Relaxed point defects in TiV2O7 (Pa-3)

Each is one defect in a periodic cell, named by the atoms that it adds and removes. Nearby atoms may have rearranged, and its site needn't be the most stable one. Unless it was free, the lattice is the bulk crystal's, which may come from another functional.

La in place of one Ti atom (LaO56Ti7V16, charge +1), loosely relaxed in r2SCAN:
80
Lattice="8.567 8.567 0 8.567 0 -8.567 0 8.567 -8.567" pbc="T T T"
Ti 12.843 12.837 -17.053
O 15.389 15.948 -16.427
O 13.213 14.34 -15.905
O 11.787 12.132 -15.563
V 9.637 7.319 -14.088
V 11.693 11.765 -13.917
O 9.008 5.82 -13.803
O 11.838 10.064 -13.798
O 8.678 8.559 -13.292
O 10.197 12.29 -13.293
Ti 12.748 8.595 -12.955
O 12.966 12.589 -13.012
Ti 4.331 8.551 -12.881
O 6.111 9.237 -12.4
O 15.494 13.63 -12.295
O 13.295 15.317 -12.253
O 8.038 11.237 -12.224
V 7.729 9.555 -12.089
V 13.843 13.727 -11.954
O 16.546 11.151 -11.734
O 11.908 9.148 -11.288
O 9.487 4.749 -11.225
O 3.655 9.016 -11.169
O 9.264 13.63 -10.843
O 8.025 9.11 -10.491
O 13.604 13.276 -10.326
V 9.637 5.31 -9.62
O 9.133 6.92 -9.611
V 11.873 9.458 -9.617
V 3.335 9.674 -9.645
O 3.946 11.254 -9.534
O 12.479 11.02 -9.29
V 9.646 13.794 -9.219
O 11.231 5.172 -9.12
O 10.292 9.369 -9.039
O 11.217 13.389 -8.972
O 12.897 8.273 -8.8
Ti 8.571 8.504 -8.695
La 16.723 9.103 -8.707
O 9.398 15.514 -8.574
Ti 4.491 4.124 -8.545
O 8.644 4.396 -8.497
O 4.083 8.572 -8.462
O 6.818 7.831 -8.229
O 8.613 12.795 -8.249
O 6.136 3.34 -8.018
O 4.902 5.899 -7.903
O 5.914 11.975 -7.885
O 8.005 10.131 -7.808
V 5.244 7.544 -7.637
V 13.75 7.372 -7.518
O 1.341 7.585 -7.374
V 7.508 11.689 -7.4
V 7.663 3.605 -7.257
O 9.347 7.729 -7.099
O 8.321 2.103 -6.972
O 3.705 3.77 -6.782
O 13.578 8.205 -6.059
O 5.078 7.909 -5.988
O 7.589 4.423 -5.788
O 7.661 11.945 -5.737
V 9.545 7.7 -5.409
V 3.365 3.373 -5.169
O 11.129 8.075 -4.95
O 3.919 1.819 -4.891
O 1.675 3.419 -4.86
O 2.613 7.414 -4.895
O 8.394 8.89 -4.793
O 9.17 6.194 -4.747
O 5.708 9.733 -4.164
Ti 8.579 12.655 -4.174
O 4.221 4.471 -4.053
Ti 8.54 4.487 -4.091
V 7.32 9.624 -3.615
O 6.895 5.224 -3.448
O 4.896 7.115 -3.369
V 5.271 5.487 -3.067
O 7.289 8.676 -2.247
O 5.136 5.127 -1.408
O 1.675 1.164 -0.883

La in place of one Ti atom (LaO56Ti7V16, charge -1), loosely relaxed in r2SCAN:
80
Lattice="8.567 8.567 0 8.567 0 -8.567 0 8.567 -8.567" pbc="T T T"
O 15.374 15.733 -16.35
O 11.814 11.972 -15.755
V 11.593 11.595 -14.115
O 11.978 9.957 -13.886
V 9.775 7.495 -13.747
O 9.952 11.815 -13.733
O 8.943 6.031 -13.535
O 12.609 12.615 -13.1
O 11.31 7.407 -13.014
O 8.791 8.79 -13.021
O 15.276 13.393 -12.464
O 6.056 9.12 -12.311
O 13.248 15.277 -12.308
O 7.824 11.237 -12.061
V 13.648 13.647 -12.059
V 7.646 9.557 -11.928
O 9.734 13.014 -11.317
O 12.071 9.313 -11.238
O 9.111 4.824 -11.079
O 3.602 8.94 -11.106
O 13.394 13.238 -10.432
O 7.967 9.039 -10.347
O 15.732 9.357 -10.332
O 9.355 15.373 -9.964
V 9.642 13.745 -9.78
O 4.129 11.31 -9.736
V 11.932 9.486 -9.557
V 3.39 9.777 -9.644
V 9.556 5.205 -9.492
O 11.237 5.066 -9.32
O 9.048 6.79 -9.167
O 12.315 11.074 -9.115
O 10.347 9.167 -9.047
O 11.106 13.526 -8.947
O 13.023 8.34 -8.79
O 8.346 13.018 -8.798
Ti 8.569 8.567 -8.569
Ti 12.854 12.849 -8.573
O 8.788 4.118 -8.342
O 4.114 8.792 -8.348
O 6.03 3.603 -8.191
O 6.791 7.965 -8.094
O 4.822 6.056 -8.027
O 8.092 10.344 -7.972
O 5.899 12.063 -7.825
V 7.58 11.928 -7.651
V 5.206 7.644 -7.585
V 13.746 7.355 -7.494
V 7.494 3.391 -7.358
O 13.01 5.82 -7.407
O 7.786 1.763 -7.17
O 1.397 7.788 -6.807
O 9.168 8.1 -6.79
O 3.74 3.892 -6.711
O 8.021 12.312 -6.063
O 13.532 8.189 -6.031
O 5.068 7.819 -5.904
O 7.402 4.123 -5.822
V 9.49 7.58 -5.208
V 3.486 3.485 -5.085
O 9.311 5.899 -5.078
O 3.888 1.855 -4.832
O 11.08 8.013 -4.826
O 1.859 3.742 -4.678
Ti 4.285 0.001 -4.286
Ti 8.57 4.284 -4.287
Ti 4.284 8.566 -4.287
Ti 8.568 12.851 -4.289
O 8.348 8.344 -4.11
O 5.827 9.725 -4.133
O 4.528 4.518 -4.048
O 8.192 11.105 -3.61
O 7.185 5.321 -3.41
V 7.36 9.642 -3.393
O 5.158 7.177 -3.257
V 5.543 5.538 -3.032
O 5.322 5.159 -1.391
O 1.762 1.402 -0.788
Ti 4.285 4.283 -0.007
La 8.566 8.57 -0.006

Mo in place of one V atom (MoO112Ti16V31, charge +1), relaxed in r2SCAN:
160
Lattice="8.567 -8.567 -8.567 8.567 8.567 -8.567 8.567 -8.567 8.567" pbc="T T T"
O 17.712 -2.638 -13.705
O 15.499 -3.394 -12.357
O 14.486 0.848 -12.292
O 13.406 -1.653 -11.994
V 13.892 -3.26 -11.877
V 16.102 1.026 -11.824
O 17.981 -3.747 -11.201
O 11.988 0.533 -11.194
O 13.78 -3.755 -10.24
O 16.266 0.549 -10.209
V 11.83 -7.546 -9.581
V 18.139 -3.271 -9.583
V 11.834 1.013 -9.576
O 12.289 -5.92 -9.412
O 20.871 -5.935 -9.414
O 17.687 -1.647 -9.437
O 12.302 2.637 -9.434
O 11.232 -3.394 -9.177
O 10.212 -7.715 -9.119
O 18.77 -7.689 -9.119
O 19.761 -3.442 -9.115
O 10.218 0.86 -9.098
O 11.207 5.14 -9.117
Ti 12.887 -4.249 -8.676
Ti 17.131 -8.557 -8.566
O 8.588 -4.284 -8.562
O 17.09 -4.272 -8.563
Ti 8.569 -0.003 -8.557
Ti 12.852 4.271 -8.567
O 12.851 -8.562 -8.547
Ti 21.407 -4.293 -8.55
O 12.859 0.007 -8.542
O 14.443 -5.153 -7.964
O 15.499 -0.857 -8.002
O 8.014 -6.923 -7.716
O 16.56 -6.912 -7.704
O 13.41 -2.648 -7.72
O 8.015 1.635 -7.69
V 7.554 -5.305 -7.547
V 16.08 -5.298 -7.533
V 13.881 -1.03 -7.534
V 7.546 3.255 -7.548
O 11.879 -4.76 -6.955
O 9.419 -9.119 -6.923
O 17.994 -9.098 -6.917
O 20.54 -4.839 -6.914
O 9.43 -0.574 -6.912
O 11.991 3.731 -6.923
O 13.74 -9.178 -5.902
O 22.274 -9.117 -5.928
O 7.723 -4.846 -5.92
O 16.249 -4.827 -5.915
O 13.724 -0.591 -5.906
O 7.72 3.737 -5.935
V 9.588 -9.581 -5.304
V 18.148 -9.576 -5.301
O 12.373 -6.956 -5.256
Mo 11.826 -5.309 -5.307
V 20.378 -5.313 -5.299
V 9.601 -1.054 -5.298
V 11.836 3.243 -5.313
O 9.169 -2.692 -5.153
O 17.709 -2.65 -5.16
O 12.3 1.619 -5.183
O 17.668 -11.194 -5.147
O 20.866 -6.923 -5.145
O 11.214 -9.412 -4.845
O 19.77 -9.434 -4.832
O 10.179 -5.255 -4.761
O 18.755 -5.183 -4.834
O 11.219 -0.885 -4.827
O 10.222 3.405 -4.84
Ti 21.406 -8.566 -4.283
O 8.572 -8.547 -4.283
O 17.141 -8.541 -4.276
O 12.876 -4.259 -4.26
Ti 17.146 -4.282 -4.284
O 21.381 -4.273 -4.273
O 8.571 -0.045 -4.273
Ti 12.851 0.012 -4.283
O 17.118 -0.006 -4.298
O 12.862 4.246 -4.274
Ti 8.585 4.273 -4.293
Ti 12.886 -8.675 -4.248
Ti 8.459 -4.247 -4.249
O 6.894 -3.354 -3.756
O 15.481 -11.993 -3.73
O 14.487 -7.719 -3.726
O 15.52 -3.35 -3.722
O 5.934 0.848 -3.748
O 14.486 0.881 -3.741
O 13.379 -10.239 -3.355
O 7.956 -5.901 -3.394
O 16.544 -5.905 -3.411
O 4.778 -1.634 -3.395
O 13.414 -1.614 -3.351
O 8.019 2.627 -3.443
V 16.105 -7.533 -3.254
V 5.258 -3.242 -3.26
V 7.552 1.005 -3.271
V 16.109 1.023 -3.271
V 13.874 -11.876 -3.242
V 13.925 -3.21 -3.21
O 11.982 -7.964 -2.692
O 17.981 -12.291 -2.648
O 9.416 -3.725 -2.648
O 18.015 -3.74 -2.649
O 3.43 0.578 -2.638
O 11.976 0.574 -2.65
O 5.14 -3.729 -1.654
O 16.267 0.546 -1.654
O 13.74 -12.356 -1.636
O 16.278 -8.001 -1.636
O 13.784 -3.721 -1.615
O 7.698 0.552 -1.647
V 11.837 -7.533 -1.055
V 18.16 -11.824 -1.033
V 9.601 -3.253 -1.03
V 18.157 -3.271 -1.026
V 11.823 1.02 -1.022
O 17.684 -10.209 -0.868
O 12.307 -5.915 -0.884
O 17.681 -1.652 -0.869
O 9.133 -1.635 -0.857
O 10.223 -7.704 -0.575
O 11.229 -3.41 -0.591
Ti 8.578 -8.566 -0.004
O 12.862 -8.563 -0.045
O 8.593 -4.276 0.006
Ti 12.852 -4.284 0.012
O 17.129 -4.297 -0.017
O 12.837 -0.017 -0.007
Ti 17.123 -0.012 -0.012
O 5.941 -5.148 0.532
O 6.925 -0.869 0.548
O 15.481 -0.869 0.545
O 14.498 -13.704 0.577
O 15.487 -9.437 0.552
O 14.486 -5.159 0.573
O 13.388 -11.201 0.847
O 4.844 -2.649 0.846
O 8.036 -6.917 0.86
O 13.395 -2.649 0.881
V 13.863 -9.582 1.005
V 7.559 -5.301 1.013
V 5.31 -1.033 1.025
V 13.864 -1.026 1.022
O 9.445 -9.119 1.635
O 11.953 -4.835 1.62
O 13.691 -9.115 2.626
O 7.701 -4.832 2.635
V 11.822 -5.299 3.244
V 9.587 -9.589 3.255
O 12.295 -6.914 3.405
O 11.199 -9.415 3.737
O 10.212 -5.144 3.732
O 12.861 -4.272 4.247
Ti 12.842 -8.549 4.272
Ti 8.568 -4.283 4.271
O 8.017 -5.927 5.139

Sc in place of one Ti atom (O56ScTi7V16, charge -1), relaxed in r2SCAN:
80
Lattice="8.567 8.567 0 8.567 0 -8.567 0 8.567 -8.567" pbc="T T T"
O 11.937 12.17 -15.576
O 9.606 7.98 -15.437
V 11.759 11.759 -13.946
V 9.651 7.513 -13.843
O 12.171 10.129 -13.764
O 9.083 5.916 -13.723
O 10.129 11.939 -13.534
O 11.255 7.576 -13.281
O 8.616 8.574 -12.853
O 12.782 12.78 -12.926
O 15.429 13.658 -12.36
O 5.946 9.365 -12.271
O 13.345 15.427 -12.052
O 7.982 11.201 -12.019
V 13.809 13.808 -11.897
V 7.57 9.569 -11.845
O 9.561 13.271 -11.256
O 9.367 4.866 -11.193
O 3.417 9.077 -11.219
O 12.018 9.15 -11.204
O 13.656 13.343 -10.278
O 7.735 9.119 -10.221
V 9.625 13.837 -9.654
V 9.57 5.289 -9.569
V 11.844 9.564 -9.572
V 3.298 9.651 -9.624
O 3.868 11.252 -9.563
O 9.163 15.434 -9.612
O 9.121 6.913 -9.4
O 12.267 11.189 -9.369
O 11.202 5.114 -9.157
O 1.702 9.614 -9.158
O 10.22 9.397 -9.123
O 11.22 13.715 -9.084
O 12.857 8.522 -8.578
O 4.283 8.612 -8.561
Ti 8.567 8.565 -8.57
Ti 12.853 12.849 -8.57
O 8.561 12.851 -8.616
O 8.574 4.277 -8.527
O 5.915 3.414 -8.055
O 15.437 7.522 -7.978
O 6.917 7.73 -8.017
O 5.934 12.02 -7.982
O 4.866 5.943 -7.772
O 8.012 10.217 -7.739
O 13.271 5.881 -7.577
V 5.292 7.567 -7.568
V 7.567 11.843 -7.572
O 7.975 1.698 -7.527
V 7.512 3.294 -7.486
V 13.841 7.483 -7.514
O 3.481 3.788 -6.861
O 9.399 8.015 -6.917
O 7.576 3.862 -5.885
O 5.12 7.981 -5.936
O 13.716 8.056 -5.92
O 7.772 12.269 -5.949
V 9.564 7.567 -5.292
V 3.327 3.327 -5.241
O 3.789 1.708 -5.084
O 9.154 5.935 -5.117
O 11.188 7.773 -4.867
O 1.706 3.48 -4.78
Ti 4.284 0 -4.285
Ti 0.001 4.286 -4.288
Ti 8.567 4.284 -4.287
Ti 4.284 8.567 -4.288
O 8.519 8.562 -4.285
O 4.355 4.356 -4.214
O 5.881 9.563 -3.867
O 7.007 5.197 -3.606
O 4.964 7.006 -3.376
O 8.052 11.222 -3.418
V 7.482 9.627 -3.299
V 5.377 5.377 -3.194
O 7.521 9.16 -1.703
O 5.198 4.966 -1.564
Ti 4.285 4.284 -0.002
Sc 8.567 8.568 -0.007

Sc in place of one Ti atom (O56ScTi7V16, charge +1), loosely relaxed in r2SCAN:
80
Lattice="8.567 8.567 0 8.567 0 -8.567 0 8.567 -8.567" pbc="T T T"
Ti 12.877 12.869 -17.078
O 11.961 12.342 -15.425
V 9.629 7.361 -14.127
O 12.024 10.173 -13.752
V 11.838 11.867 -13.809
O 8.634 8.525 -13.272
O 10.327 12.318 -13.158
Ti 4.304 8.576 -12.852
Ti 12.795 8.605 -12.916
O 13.098 12.672 -12.868
Ti 8.566 12.966 -12.716
O 6.08 9.299 -12.417
O 7.025 5.242 -12.246
O 8.113 11.174 -12.168
V 7.707 9.516 -12.054
O 13.317 15.401 -12.097
V 13.946 13.842 -11.839
O 16.508 11.265 -11.742
O 9.594 4.828 -11.298
O 11.852 9.097 -11.286
O 3.633 9.158 -11.177
O 9.103 13.622 -10.852
O 7.954 9.035 -10.456
O 13.758 13.365 -10.216
V 9.655 5.277 -9.65
V 11.802 9.532 -9.642
V 3.251 9.641 -9.604
O 9.11 6.867 -9.502
O 12.394 11.118 -9.413
O 3.764 11.236 -9.362
V 9.611 13.77 -9.266
O 11.234 13.538 -9.167
O 11.229 5.185 -9.067
O 10.219 9.415 -9.057
Sc 8.411 0.28 -8.688
O 8.616 4.228 -8.684
O 12.828 8.419 -8.741
Ti 8.544 8.489 -8.645
Ti 4.43 4.165 -8.548
O 4.067 8.533 -8.485
O 9.224 15.439 -8.539
O 6.797 7.759 -8.225
O 8.756 12.656 -8.249
O 5.973 11.978 -8.015
O 6.03 3.411 -7.921
O 4.793 5.908 -7.763
O 15.449 7.807 -7.828
O 7.949 10.079 -7.705
O 13.495 5.873 -7.63
V 5.225 7.541 -7.605
V 13.819 7.539 -7.564
O 8.197 1.797 -7.386
V 7.679 3.392 -7.45
O 1.32 7.569 -7.436
V 7.519 11.682 -7.404
O 9.322 7.824 -7
O 3.476 3.723 -6.911
O 5.12 8.016 -5.975
O 13.508 8.066 -5.993
O 7.894 4.081 -5.929
O 7.579 12.074 -5.757
V 3.247 3.306 -5.282
O 0.527 5.822 -5.295
V 9.509 7.692 -5.314
O 3.866 1.768 -5.028
O 2.614 7.537 -4.987
O 1.578 3.315 -4.895
O 9.087 6.146 -4.788
O 11.098 7.99 -4.83
O 8.413 8.854 -4.537
O 4.109 4.446 -4.233
Ti 8.57 12.73 -4.2
O 5.767 9.642 -3.905
O 6.818 5.074 -3.712
O 4.87 7.036 -3.428
V 7.383 9.66 -3.372
V 5.223 5.38 -3.234
O 7.453 8.882 -1.882
O 5.081 4.925 -1.611
O 1.583 1 -0.871

In in place of one Ti atom (InO56Ti7V16, charge -1), loosely relaxed in r2SCAN:
80
Lattice="8.567 8.567 0 8.567 0 -8.567 0 8.567 -8.567" pbc="T T T"
O 15.532 15.913 -16.449
O 11.873 12.122 -15.638
V 11.693 11.696 -14.01
V 9.688 7.508 -13.902
O 12.124 10.069 -13.825
O 9.024 5.954 -13.694
O 10.065 11.873 -13.583
O 11.241 7.543 -13.201
O 8.632 8.691 -13.09
O 12.711 12.715 -12.996
O 15.36 13.556 -12.426
O 5.983 9.239 -12.217
O 13.278 15.36 -12.147
O 7.906 11.212 -12.041
V 13.741 13.741 -11.963
V 7.622 9.545 -11.926
O 9.241 4.911 -11.151
O 3.439 9.022 -11.183
O 12.045 9.226 -11.212
O 9.592 13.2 -11.246
O 8.005 9.005 -10.367
O 13.554 13.275 -10.347
O 15.915 9.249 -10.179
O 9.257 15.526 -9.788
V 9.625 13.898 -9.69
V 3.234 9.691 -9.632
O 3.933 11.245 -9.6
V 9.548 5.21 -9.514
V 11.93 9.511 -9.545
O 11.216 5.1 -9.229
O 12.224 11.149 -9.24
O 9.007 6.771 -9.14
O 10.37 9.134 -9.005
O 11.178 13.687 -9.026
O 13.095 8.499 -8.694
Ti 4.283 4.284 -8.569
Ti 8.57 8.567 -8.57
O 8.439 13.087 -8.637
O 8.696 4.051 -8.497
O 4.044 8.637 -8.446
O 5.957 3.447 -8.115
O 6.77 7.999 -8.136
O 8.133 10.364 -8.002
O 4.912 5.987 -7.901
O 5.921 12.031 -7.911
V 5.209 7.625 -7.596
V 7.588 11.923 -7.625
O 13.208 5.888 -7.543
V 13.905 7.445 -7.509
V 7.509 3.239 -7.446
O 7.882 1.612 -7.346
O 1.222 7.884 -6.96
O 3.578 3.858 -6.794
O 9.135 8.13 -6.773
O 13.694 8.111 -5.956
O 7.892 12.219 -5.987
O 7.537 3.939 -5.892
O 5.094 7.911 -5.929
V 3.391 3.39 -5.178
V 9.513 7.589 -5.213
O 9.228 5.922 -5.101
O 3.857 1.773 -4.993
O 11.152 7.892 -4.92
O 1.774 3.575 -4.713
Ti 8.567 4.284 -4.286
Ti 4.285 8.567 -4.287
Ti 12.851 8.566 -4.286
Ti 8.566 12.85 -4.286
O 4.421 4.417 -4.148
O 8.503 8.442 -4.05
O 5.895 9.591 -3.938
O 7.067 5.261 -3.559
O 8.112 11.179 -3.445
O 5.011 7.064 -3.316
V 7.448 9.625 -3.238
V 5.439 5.437 -3.132
O 5.263 5.011 -1.504
O 1.607 1.226 -0.689
In 0.003 0.003 -0.001
Ti 4.285 4.283 -0.004

In in place of one Ti atom (InO56Ti7V16, charge +1), loosely relaxed in r2SCAN:
80
Lattice="8.567 8.567 0 8.567 0 -8.567 0 8.567 -8.567" pbc="T T T"
Ti 12.876 12.876 -17.076
O 15.512 16.256 -16.372
O 13.424 14.434 -16.104
O 11.901 12.281 -15.484
V 9.648 7.335 -14.123
O 9.073 5.809 -13.857
V 11.797 11.834 -13.858
O 11.966 10.137 -13.775
O 8.648 8.52 -13.293
O 10.296 12.304 -13.201
Ti 12.788 8.61 -12.928
O 13.066 12.645 -12.936
Ti 4.306 8.579 -12.849
Ti 8.559 12.977 -12.711
O 6.089 9.252 -12.375
O 15.563 13.761 -12.269
O 8.091 11.174 -12.212
O 13.297 15.374 -12.157
V 7.725 9.506 -12.073
V 13.912 13.807 -11.889
O 16.526 11.245 -11.718
O 9.574 4.819 -11.294
O 11.881 9.113 -11.279
O 3.583 9.105 -11.163
O 9.118 13.617 -10.852
O 8.029 9.043 -10.479
O 13.699 13.333 -10.269
V 9.651 5.249 -9.642
V 11.848 9.493 -9.622
V 3.214 9.682 -9.615
O 9.048 6.816 -9.471
O 12.405 11.084 -9.358
O 3.812 11.261 -9.446
V 9.609 13.791 -9.26
O 11.237 5.199 -9.092
O 11.215 13.473 -9.131
O 10.277 9.322 -9.023
O 12.936 8.387 -8.778
O 8.679 4.137 -8.671
Ti 8.546 8.479 -8.651
In 16.915 8.912 -8.703
Ti 4.437 4.163 -8.553
O 9.336 15.5 -8.58
O 4.025 8.594 -8.473
O 6.762 7.822 -8.249
O 8.698 12.738 -8.227
O 6.061 3.416 -7.972
O 5.95 11.981 -7.972
O 4.79 5.935 -7.84
O 7.982 10.108 -7.761
V 5.194 7.572 -7.633
V 13.857 7.511 -7.545
V 7.686 3.389 -7.42
O 1.416 7.544 -7.406
V 7.514 11.688 -7.4
O 8.171 1.781 -7.247
O 9.274 7.8 -6.996
O 3.555 3.753 -6.862
O 5.093 7.994 -5.989
O 13.525 8.149 -6.018
O 7.849 4.171 -5.939
O 7.597 12.014 -5.742
V 9.507 7.7 -5.312
V 3.279 3.339 -5.239
O 3.901 1.808 -4.957
O 1.601 3.333 -4.892
O 2.62 7.493 -4.94
O 11.104 8.032 -4.875
O 9.119 6.157 -4.748
O 8.408 8.859 -4.544
O 4.104 4.482 -4.157
Ti 8.573 12.715 -4.198
O 5.757 9.691 -3.984
O 6.823 5.088 -3.678
O 4.914 7.079 -3.416
V 7.355 9.665 -3.395
V 5.238 5.424 -3.189
O 7.354 8.843 -1.923
O 5.123 5.012 -1.548
O 1.539 1.125 -0.848

Mn in place of one V atom (MnO56Ti8V15, charge +2), relaxed in r2SCAN:
80
Lattice="8.567 8.567 0 8.567 0 -8.567 0 8.567 -8.567" pbc="T T T"
O 9.338 7.977 -15.519
O 11.874 12.42 -15.335
V 9.568 7.568 -13.9
O 12.419 10.368 -13.827
Mn 11.855 11.858 -13.845
O 9.213 5.928 -13.67
O 11.192 7.894 -13.477
O 10.365 11.872 -13.284
O 8.533 8.567 -12.88
O 12.81 12.812 -12.892
O 5.937 9.422 -12.281
O 15.474 13.721 -12.332
O 8.026 11.234 -12.015
O 13.369 15.476 -11.987
V 7.56 9.602 -11.835
V 13.886 13.889 -11.815
O 11.976 9.234 -11.271
O 9.42 4.851 -11.194
O 3.463 9.22 -11.205
O 9.462 13.351 -11.243
O 7.745 9.127 -10.223
O 13.714 13.369 -10.229
V 9.601 5.299 -9.572
V 3.23 9.574 -9.565
V 11.828 9.6 -9.602
V 9.584 13.829 -9.61
O 9.078 15.437 -9.476
O 9.128 6.911 -9.385
O 12.326 11.198 -9.363
O 1.61 9.347 -9.161
O 3.649 11.2 -9.24
O 11.237 5.124 -9.12
O 10.217 9.442 -9.127
O 11.198 13.696 -9.123
O 8.573 4.254 -8.591
O 4.249 8.54 -8.563
O 12.818 8.513 -8.621
Ti 8.573 8.575 -8.559
O 8.516 12.822 -8.618
Ti 4.281 4.292 -8.527
O 15.432 7.657 -8.054
O 6.909 7.748 -8.003
O 5.926 3.466 -7.919
O 5.865 11.98 -7.904
O 7.971 1.615 -7.794
O 4.851 5.939 -7.715
O 13.347 5.89 -7.664
O 8.01 10.22 -7.694
V 7.565 3.234 -7.562
V 13.825 7.524 -7.55
V 5.296 7.562 -7.534
V 7.533 11.832 -7.534
O 3.369 3.792 -6.902
O 9.441 8.009 -6.914
O 7.881 3.655 -5.936
O 5.114 8.022 -5.9
O 13.689 8.015 -5.937
O 7.77 12.328 -5.937
V 3.259 3.263 -5.306
V 9.598 7.531 -5.303
O 3.785 1.665 -5.195
O 9.237 5.86 -5.157
O 1.662 3.372 -4.777
O 11.194 7.769 -4.802
Ti 4.29 0.045 -4.285
Ti 0.04 4.282 -4.273
O 4.297 4.298 -4.269
Ti 8.483 4.347 -4.27
O 8.51 8.51 -4.313
Ti 4.296 8.486 -4.22
O 6.907 5.246 -3.817
O 5.886 9.468 -3.783
O 8.004 11.198 -3.441
V 5.296 5.296 -3.271
O 4.75 6.906 -3.326
V 7.521 9.583 -3.307
O 5.245 4.751 -1.66
O 7.652 9.076 -1.7
Ti 4.347 4.3 -0.083
Ti 8.506 8.507 -0.06

Mn in place of one V atom (MnO56Ti8V15, charge -2, atomic moments summing to 3.8 μB), loosely relaxed in r2SCAN:
80
Lattice="8.567 8.567 0 8.567 0 -8.567 0 8.567 -8.567" pbc="T T T"
O 9.507 8.041 -15.493
O 11.955 12.545 -15.524
V 9.592 7.514 -13.879
Mn 11.827 11.854 -13.88
O 9.108 5.895 -13.81
O 10.073 11.961 -13.565
O 12.177 10.182 -13.351
O 11.182 7.604 -13.339
Ti 8.63 12.77 -12.911
O 13.087 12.853 -12.915
O 8.529 8.492 -12.848
Ti 12.798 8.603 -12.826
Ti 12.849 17.102 -12.84
O 5.907 9.455 -12.29
O 7.029 5.232 -12.246
O 8.034 11.144 -11.999
O 13.389 15.501 -11.985
V 13.931 13.873 -11.862
V 7.53 9.55 -11.83
O 9.492 4.838 -11.25
O 3.394 9.15 -11.234
O 9.444 13.371 -11.205
O 11.999 8.911 -11.043
O 7.665 9.108 -10.196
O 13.699 13.403 -10.221
V 9.584 5.335 -9.629
V 3.268 9.608 -9.607
V 9.571 13.863 -9.599
O 9.073 6.945 -9.474
V 11.809 9.579 -9.523
O 12.263 11.212 -9.515
O 3.722 11.216 -9.422
O 9.122 15.496 -9.44
O 11.194 5.245 -9.17
O 10.178 9.444 -9.064
O 1.653 9.455 -9.129
O 11.184 13.705 -9.104
O 8.583 4.296 -8.595
O 4.289 8.547 -8.626
Ti 0.033 8.581 -8.552
Ti 8.535 8.566 -8.558
Ti 12.859 12.838 -8.627
O 8.536 12.854 -8.567
Ti 12.787 4.317 -8.494
O 12.865 8.688 -8.41
O 5.935 3.384 -8.117
O 6.902 7.684 -7.985
O 15.546 7.751 -7.974
O 5.903 11.99 -7.997
O 13.466 6.011 -7.771
O 8.055 1.665 -7.68
O 4.809 5.914 -7.686
O 7.969 10.203 -7.699
V 7.541 3.279 -7.574
V 5.271 7.538 -7.548
V 13.918 7.598 -7.511
V 7.511 11.831 -7.54
O 3.452 3.676 -6.965
O 9.403 8 -6.929
O 7.577 3.784 -5.973
O 5.06 8.081 -5.965
O 13.781 7.983 -5.868
O 7.665 12.29 -5.918
V 3.27 3.233 -5.338
V 9.581 7.544 -5.303
O 3.719 1.607 -5.177
O 9.081 5.954 -5.13
O 1.634 3.402 -4.89
O 11.21 7.68 -4.862
O 4.27 4.239 -4.313
O 8.601 8.597 -4.266
Ti 8.578 12.848 -4.295
O 6.931 5.076 -3.714
O 5.958 9.392 -3.705
O 4.894 6.889 -3.454
O 8.005 11.227 -3.414
V 5.319 5.271 -3.264
V 7.556 9.595 -3.244
O 5.128 4.824 -1.65
O 7.722 9.144 -1.618

Mn in place of one V atom (MnO56Ti8V15, charge -1, atomic moments summing to 2.9 μB), loosely relaxed in r2SCAN:
80
Lattice="8.567 8.567 0 8.567 0 -8.567 0 8.567 -8.567" pbc="T T T"
Ti 8.569 8.573 -17.128
Ti 12.818 12.835 -17.084
O 9.447 8.012 -15.495
O 11.968 12.258 -15.525
V 9.593 7.536 -13.873
Mn 11.814 11.816 -13.886
O 9.105 5.922 -13.722
O 12.256 10.18 -13.718
O 11.203 7.659 -13.39
O 10.178 11.982 -13.437
O 8.566 8.556 -12.852
Ti 12.834 8.614 -12.878
Ti 8.613 12.822 -12.869
Ti 8.559 4.286 -12.843
O 12.887 12.875 -12.82
Ti 12.856 17.123 -12.849
O 5.928 9.453 -12.307
O 15.513 13.692 -12.277
O 8.032 11.193 -11.982
O 13.421 15.51 -12.013
V 7.546 9.583 -11.833
V 13.871 13.868 -11.831
O 9.452 4.829 -11.203
O 3.41 9.106 -11.215
O 11.98 9.119 -11.205
O 9.446 13.405 -11.201
O 7.688 9.113 -10.211
O 13.692 13.425 -10.188
V 9.58 5.303 -9.585
V 3.258 9.597 -9.602
V 11.822 9.59 -9.592
V 9.579 13.876 -9.587
O 3.736 11.207 -9.479
O 9.108 6.924 -9.441
O 12.282 11.208 -9.426
O 9.115 15.499 -9.436
O 11.188 5.158 -9.097
O 1.636 9.445 -9.128
O 10.2 9.428 -9.127
O 11.192 13.721 -9.093
O 8.55 4.284 -8.566
O 4.282 8.571 -8.583
Ti 8.561 8.564 -8.572
O 12.851 8.565 -8.58
O 8.548 12.852 -8.574
Ti 12.847 12.86 -8.575
O 5.918 3.408 -8.031
O 6.922 7.694 -8.02
O 15.498 7.695 -8.012
O 5.921 11.975 -8.011
O 8.01 1.64 -7.689
O 4.829 5.932 -7.683
O 13.4 5.934 -7.685
O 8.009 10.205 -7.709
V 13.873 7.548 -7.552
V 5.3 7.55 -7.554
V 7.531 3.261 -7.54
V 7.538 11.825 -7.546
O 3.433 3.736 -6.913
O 9.427 8.016 -6.931
O 7.652 3.742 -5.929
O 5.148 8.039 -5.945
O 13.717 8.042 -5.941
O 7.707 12.289 -5.929
V 3.274 3.274 -5.291
V 9.586 7.542 -5.312
O 9.113 5.927 -5.163
O 3.729 1.651 -5.137
O 1.651 3.431 -4.834
O 11.202 7.705 -4.846
O 4.296 4.292 -4.268
O 8.561 8.552 -4.28
O 6.942 5.128 -3.701
O 5.934 9.447 -3.736
O 4.861 6.942 -3.443
O 8.042 11.193 -3.413
V 7.547 9.583 -3.258
V 5.323 5.323 -3.242
O 5.124 4.862 -1.623
O 7.692 9.118 -1.635
